Relaxed structures from a DFT study of interstitial O at the asymmetric 61.9° grain boundary (1 -5 5)/(-7 -1 1) (Σ17) in fluorite CoSi2

They can include metastable forms and reference structures, such as a clean host or a free molecule. Learned potentials proposed many of the starting structures, and made any amorphous part.

The boundary with its guest (78 Co, 2 O and 156 Si atoms), relaxed in r2SCAN:
236
Lattice="7.5173 0 0.0039 1.8793 13.4211 -0.0009 -3.6884 6.2704 29.4429" pbc="T T T"
Si 3.758 1.31 0.234
Si 7.52 1.31 0.232
Co 1.88 2.668 0.441
Co 5.639 2.666 0.429
Si 3.759 3.999 0.73
Si 7.515 4.002 0.728
Si 3.766 6.581 0.984
Si 7.519 6.586 0.989
Co 1.886 7.896 0.993
Co 5.641 7.908 0.995
Si 3.761 9.213 1.224
Si 7.526 9.21 1.216
Si 3.761 11.751 1.668
Si 7.521 11.751 1.663
Co 1.882 13.058 1.881
Co 5.635 13.059 1.882
Si 1.878 0.996 2.027
Si 5.638 0.991 2.011
Si 1.881 3.737 2.474
Si 5.639 3.729 2.466
Si 1.886 6.495 2.823
Si 5.641 6.51 2.821
Co 3.767 5.161 2.865
Co 7.516 5.164 2.867
Si 1.897 9.027 2.876
Si 5.646 9.049 2.873
Co 7.542 10.137 3.447
Co 3.76 10.146 3.478
Si 5.655 11.535 3.561
Si 1.891 11.554 3.578
Si 1.871 14.126 3.901
Si 5.633 14.107 3.915
Co 1.868 2.016 4.082
Co 5.63 2.003 4.06
Si -0.006 3.287 4.188
Si 3.751 3.283 4.193
Si 3.772 6.728 4.54
Si 7.527 6.738 4.538
Co 1.898 7.996 4.807
Co 5.65 8.022 4.801
Si 3.771 11.335 5.397
Si 7.572 11.315 5.362
Co -0.018 4.902 5.735
Co 3.784 4.893 5.742
Co 5.695 12.484 5.723
Si 3.79 13.856 5.656
Si 7.492 13.92 5.704
Si 1.867 3.62 5.813
Si 5.637 3.565 5.781
Co 1.897 12.616 5.832
Si 3.767 8.944 6.049
Si 7.552 8.937 6.051
Si 1.886 6.139 6.212
Si 5.643 6.162 6.189
Si 1.898 10.569 6.918
Si 5.669 10.58 6.915
O 4.328 14.549 7.162
Co 5.659 8.408 7.323
Co 1.906 8.371 7.368
Si 1.592 14.063 7.632
Si 5.908 14.047 7.66
Si 5.62 2.517 7.804
Si 1.931 2.64 7.943
Si 3.753 4.549 7.99
Si 0.012 4.573 7.973
Co 1.884 12.079 8.488
Co 5.741 12.059 8.514
Si 1.914 6.33 8.618
Si 5.672 6.46 8.588
Si 0.036 8.163 8.818
Si 3.784 8.167 8.819
Co -0.008 2.433 9.03
Co 3.859 2.509 9.181
Si 1.915 9.92 9.303
Si 5.681 9.903 9.297
Co 5.697 4.248 9.492
Si 3.805 11.812 9.686
Co 0.01 6.029 9.804
Co 3.828 6.029 9.808
Si 7.578 11.799 9.761
Si 1.916 13.689 10.118
Si 5.688 13.712 10.128
Si 3.79 15.515 10.436
Si 7.576 15.44 10.507
Co 0.045 9.639 10.574
Co 3.794 9.658 10.562
Si 0.113 3.938 10.835
Si 3.722 3.976 10.89
Si 1.911 5.782 11.177
Si 5.679 5.863 11.243
Co 3.798 13.426 11.36
Co 7.56 13.39 11.421
Si 0.04 7.588 11.56
Si 3.798 7.598 11.553
Si 1.924 9.438 11.914
Si 5.672 9.446 11.91
Co 5.685 3.706 12.048
Co 1.903 3.659 12.131
Si 3.803 11.28 12.248
Si 0.046 11.248 12.276
Si 1.934 13.123 12.692
Si 5.663 13.129 12.686
Co 1.921 7.334 12.847
Co 5.675 7.371 12.886
Si 3.805 14.98 13.063
Si 7.561 15.006 13.056
Si 0.021 3.4 13.421
Si 3.809 3.403 13.417
Co 1.932 11.013 13.579
Co 5.674 11.021 13.578
Si 1.92 5.238 13.801
Si 5.678 5.25 13.791
Si 0.046 7.09 14.176
Si 3.792 7.093 14.179
Co 1.914 14.721 14.351
Co 5.694 14.722 14.353
Si 1.924 8.917 14.536
Si 5.679 8.937 14.56
Si 0.045 10.75 14.886
Si 3.799 10.771 14.91
Co 0.03 4.965 15.092
Co 3.809 4.966 15.094
Si 1.931 12.595 15.267
Si 5.677 12.597 15.27
Si 3.804 14.449 15.644
Si 0.046 14.437 15.655
Co 0.05 8.666 15.868
Co 3.791 8.674 15.867
Si 1.915 16.284 16.029
Si 5.703 16.287 16.024
Si -1.837 4.682 16.39
Si 1.919 4.708 16.382
Co 0.048 12.316 16.559
Co 3.802 12.354 16.599
Si 0.06 6.558 16.76
Si 3.79 6.564 16.754
Si 1.921 8.407 17.197
Si 5.677 8.44 17.17
Co 3.821 16.029 17.314
Co 0.039 15.981 17.397
Si 0.051 10.241 17.536
Si 3.8 10.25 17.531
Si 1.925 12.089 17.893
Si 5.683 12.1 17.886
Co -1.837 6.297 18.025
Co 1.925 6.262 18.085
Si 0.044 13.825 18.203
Si 3.813 13.905 18.269
Si 2.002 15.711 18.556
Si 5.611 15.75 18.61
Si -1.853 4.248 18.939
Co 1.93 10.03 18.884
Co 5.679 10.049 18.871
Si 1.934 4.172 19.009
Si 0.036 5.976 19.318
Si 3.808 5.999 19.327
Co 1.895 13.658 19.637
Co 5.713 13.658 19.642
Si -1.855 7.888 19.684
Si 1.919 7.875 19.759
Co 0.027 15.439 19.953
Si 0.043 9.784 20.148
Si 3.808 9.768 20.143
Co 1.865 17.178 20.264
Co 5.732 17.254 20.416
Si 1.94 11.52 20.626
Si 5.687 11.525 20.628
Si 3.809 13.357 20.828
Co -0.017 7.628 20.932
Si 0.051 13.227 20.858
Co 3.839 7.608 20.957
Si 1.97 15.139 21.456
Si 5.712 15.115 21.472
Si 3.793 17.047 21.503
Si 0.103 17.171 21.642
Si -0.185 5.641 21.786
Si 4.132 5.625 21.814
Co 0.065 11.279 22.123
Co 3.817 11.317 22.078
O 1.38 5.143 22.284
Si 0.054 9.108 22.531
Si 3.825 9.119 22.528
Si 3.837 13.549 23.233
Si 0.08 13.525 23.257
Si 1.956 10.743 23.397
Si -1.828 10.751 23.394
Co 3.826 7.072 23.614
Si 3.857 16.067 23.633
Si -1.769 5.767 23.742
Co 0.028 7.203 23.723
Co 1.939 14.794 23.704
Co 5.742 14.786 23.711
Si 0.086 16.123 23.665
Si 1.933 5.831 23.79
Si 1.952 8.352 24.049
Si -1.848 8.372 24.083
Co 0.073 11.665 24.644
Co 3.826 11.692 24.639
Si -1.804 12.95 24.907
Si 1.951 12.96 24.906
Si 1.973 16.404 25.252
Si 5.73 16.401 25.258
Co 0.093 17.684 25.386
Co 3.856 17.671 25.363
Si 0.09 5.58 25.531
Si 3.852 5.562 25.545
Si 3.832 8.133 25.868
Si 0.068 8.153 25.884
Co -1.819 9.55 25.999
Co 1.964 9.541 25.968
Si 0.077 10.639 26.572
Si 3.826 10.66 26.57
Si 0.082 13.178 26.625
Si 3.838 13.192 26.623
Co -1.793 14.523 26.578
Co 1.957 14.527 26.58
Si 0.085 15.958 26.98
Si 3.842 15.95 26.972
Si 0.085 18.697 27.434
Si 3.845 18.692 27.418
Co 0.088 6.628 27.564
Co 3.842 6.629 27.564
Si -1.797 7.936 27.783
Si 1.963 7.936 27.778
Si -1.803 10.478 28.23
Si 1.962 10.474 28.222
Co 0.083 11.779 28.451
Co 3.838 11.791 28.453
Si -1.795 13.102 28.457
Si 1.958 13.106 28.461
Si -1.792 15.685 28.717
Si 1.964 15.689 28.715
Co 0.085 17.022 29.016
Co 3.843 17.019 29.005
Si -1.797 18.377 29.213
Si 1.965 18.378 29.212

The boundary with its guests taken out again (78 Co and 156 Si atoms), relaxed in r2SCAN:
234
Lattice="7.5173 0 -0.0094 1.8793 13.4211 -0.0096 -3.7098 6.2504 29.3932" pbc="T T T"
Si 3.761 1.312 0.227
Si 7.52 1.312 0.227
Co 1.882 2.668 0.435
Co 5.641 2.669 0.426
Si 3.761 4.001 0.726
Si 7.519 4.002 0.723
Si 3.761 6.585 0.98
Si 7.52 6.584 0.977
Co 1.879 7.911 1.005
Co 5.64 7.911 0.999
Si 3.758 9.22 1.24
Si 7.519 9.223 1.236
Si 3.761 11.756 1.664
Si 7.519 11.76 1.659
Co 1.882 13.064 1.88
Co 5.637 13.065 1.879
Si 1.879 0.997 2.024
Si 5.638 0.993 2.011
Si 1.885 3.733 2.465
Si 5.643 3.731 2.457
Si 1.883 6.504 2.825
Si 5.643 6.508 2.82
Co 3.764 5.159 2.862
Co 7.521 5.158 2.86
Si 1.879 9.046 2.895
Si 5.642 9.05 2.884
Co 3.761 10.167 3.486
Co 7.516 10.18 3.479
Si 1.883 11.569 3.584
Si 5.635 11.572 3.584
Si 1.888 14.115 3.912
Si 5.639 14.116 3.912
Co 1.883 2.008 4.076
Co 5.642 1.999 4.051
Si 0.001 3.276 4.169
Si 3.765 3.277 4.17
Si 3.764 6.714 4.544
Si 7.528 6.712 4.544
Co 1.888 7.991 4.811
Co 5.648 7.997 4.801
Si 3.762 11.381 5.388
Si 7.521 11.382 5.389
Co -0.002 4.863 5.736
Co 3.771 4.865 5.736
Si 1.886 3.56 5.804
Si 5.643 3.553 5.777
Co 1.889 12.607 5.829
Co 5.634 12.612 5.83
Si 3.761 14.015 5.818
Si 7.521 13.982 5.775
Si 3.759 8.964 6.015
Si 7.524 8.963 6.022
Si 1.883 6.12 6.207
Si 5.643 6.128 6.177
Si 1.887 10.566 6.906
Si 5.639 10.582 6.904
Co 5.64 8.405 7.312
Co 1.883 8.376 7.353
Si 1.87 14.09 7.598
Si 5.66 14.09 7.601
Si 5.641 2.407 7.754
Si 1.883 2.466 7.846
Si 0.021 4.528 7.967
Si 3.745 4.529 7.967
Co 1.885 12.077 8.471
Co 5.643 12.078 8.477
Si 1.883 6.323 8.597
Si 5.642 6.438 8.562
Si 0.006 8.153 8.799
Si 3.76 8.154 8.803
Co -0.023 2.425 9.039
Co 3.787 2.426 9.04
Si 1.883 9.914 9.283
Si 5.643 9.911 9.278
Co 5.641 4.199 9.458
Si 3.762 11.802 9.696
Si 7.525 11.802 9.696
Co -0.028 6 9.778
Co 3.795 6.001 9.779
Si 1.88 13.667 10.111
Si 5.645 13.672 10.112
Si 3.76 15.501 10.43
Co 0.008 9.637 10.545
Co 3.76 9.642 10.547
Si 7.522 15.416 10.451
Si 0.082 3.919 10.816
Si 3.684 3.919 10.818
Si 1.883 5.763 11.151
Si 5.642 5.836 11.212
Co 3.764 13.415 11.362
Co 7.521 13.377 11.39
Si 0.002 7.576 11.524
Si 3.763 7.577 11.523
Si 1.885 9.428 11.89
Si 5.641 9.431 11.886
Co 5.643 3.673 12.005
Co 1.883 3.646 12.104
Si 0.008 11.241 12.244
Si 3.765 11.264 12.235
Si 1.891 13.113 12.671
Si 5.634 13.115 12.669
Co 1.883 7.321 12.815
Co 5.641 7.352 12.854
Si 3.766 14.971 13.049
Si 7.523 14.985 13.029
Si -0.014 3.382 13.384
Si 3.78 3.382 13.385
Co 1.892 11.002 13.556
Co 5.639 11.006 13.555
Si 1.886 5.224 13.769
Si 5.642 5.227 13.75
Si 0.009 7.074 14.144
Si 3.756 7.073 14.145
Co 1.872 14.71 14.333
Co 5.658 14.709 14.337
Si 1.887 8.902 14.506
Si 5.643 8.919 14.529
Si 0.008 10.737 14.862
Si 3.763 10.754 14.885
Co -0.008 4.947 15.055
Co 3.778 4.946 15.059
Si 1.894 12.582 15.247
Si 5.641 12.582 15.248
Si 0.008 14.429 15.642
Si 3.764 14.432 15.623
Co 0.011 8.65 15.837
Co 3.758 8.653 15.836
Si 1.87 16.274 16.007
Si 5.664 16.274 16.007
Si 1.885 4.685 16.343
Si -1.873 4.671 16.363
Co 0.009 12.304 16.538
Co 3.767 12.335 16.577
Si 0.016 6.54 16.723
Si 3.76 6.543 16.721
Si 5.642 8.415 17.148
Si 1.885 8.392 17.157
Co 3.767 16.009 17.288
Co 0.007 15.983 17.387
Si 0.009 10.225 17.506
Si 3.765 10.228 17.502
Si 1.887 12.079 17.869
Si 5.649 12.08 17.868
Co 1.887 6.241 18.03
Co -1.87 6.279 18.002
Si 0.009 13.82 18.18
Si 3.767 13.893 18.241
Si 1.966 15.736 18.574
Si 5.568 15.737 18.576
Co 1.89 10.014 18.845
Co 5.642 10.018 18.847
Si -1.872 4.24 18.941
Si 1.89 4.155 18.962
Si 0.005 5.984 19.28
Si 3.77 5.988 19.281
Co 1.855 13.655 19.613
Co 5.678 13.656 19.614
Si -1.874 7.853 19.696
Si 1.889 7.854 19.696
Co 0.01 15.457 19.934
Si 0.008 9.745 20.114
Si 3.767 9.742 20.109
Co 1.864 17.229 20.352
Co 5.674 17.231 20.353
Si 1.89 11.502 20.589
Si 5.644 11.503 20.593
Si 0.008 13.217 20.83
Si 3.767 13.333 20.795
Co 0.007 7.578 20.914
Co 3.765 7.579 20.921
Si 1.905 15.127 21.425
Si 5.629 15.127 21.425
Si 3.767 17.19 21.546
Si 0.01 17.249 21.638
Si -0.01 5.565 21.791
Si 3.78 5.565 21.794
Co 3.767 11.28 22.039
Co 0.01 11.251 22.08
Si 0.011 9.074 22.488
Si 3.763 9.089 22.486
Si 0.007 13.528 23.215
Si 3.767 13.536 23.185
Si -1.874 10.693 23.37
Si 1.891 10.691 23.377
Si 1.889 5.64 23.574
Si -1.871 5.674 23.617
Co 0.016 7.043 23.562
Co 3.761 7.049 23.563
Si 0.007 16.102 23.615
Si 3.765 16.095 23.588
Co 1.879 14.791 23.656
Co 5.652 14.792 23.656
Si -1.871 8.274 24.003
Si 1.889 8.274 24.004
Co 0.002 11.659 24.591
Co 3.762 11.665 24.581
Si -1.878 12.944 24.848
Si 1.886 12.942 24.848
Si 1.886 16.379 25.222
Si 5.649 16.38 25.223
Co 3.767 17.648 25.316
Co 0.008 17.656 25.341
Si 0.011 5.54 25.48
Si 3.763 5.541 25.48
Si 0.015 8.083 25.808
Si 3.767 8.086 25.808
Co -1.866 9.476 25.913
Co 1.889 9.489 25.906
Si 0.008 10.606 26.508
Si 3.771 10.609 26.497
Co -1.871 14.498 26.532
Co 1.886 14.496 26.53
Si 0.007 13.148 26.572
Si 3.767 13.152 26.567
Si 0.007 15.925 26.935
Si 3.766 15.923 26.927
Si 0.012 18.662 27.381
Si 3.771 18.659 27.368
Co 0.014 6.59 27.512
Co 3.768 6.592 27.512
Si -1.869 7.896 27.733
Si 1.889 7.9 27.728
Si -1.868 10.433 28.156
Si 1.892 10.436 28.152
Co 0.01 11.745 28.393
Co 3.771 11.745 28.386
Si -1.87 13.072 28.415
Si 1.889 13.071 28.412
Si -1.869 15.654 28.669
Si 1.889 15.655 28.666
Co 0.009 16.987 28.966
Co 3.768 16.988 28.957
Si -1.87 18.344 29.165
Si 1.889 18.344 29.165
